Relaxed surfaces of Al3Ru4Mg2 (I4/mmm)

Miller indices refer to the conventional cell with roughly a = 3.0 Å, c = 28.1 Å. A slab's termination, or an adsorbate's site, needn't be the most stable one. Unless it was free, the lattice is the bulk crystal's, which may come from another functional.

A (001) slab (3 Al, 2 Mg and 4 Ru atoms), relaxed in r2SCAN:
9
Lattice="3.0249 0 0 0 3.0249 0 0 0 26.4163" pbc="T T F"
Mg 0 0 7.261
Ru 1.512 1.512 8.839
Al 0 0 10.284
Ru 1.512 1.512 11.751
Al 0 0 13.208
Ru 1.512 1.512 14.666
Al 0 0 16.133
Ru 1.512 1.512 17.577
Mg 0 0 19.155
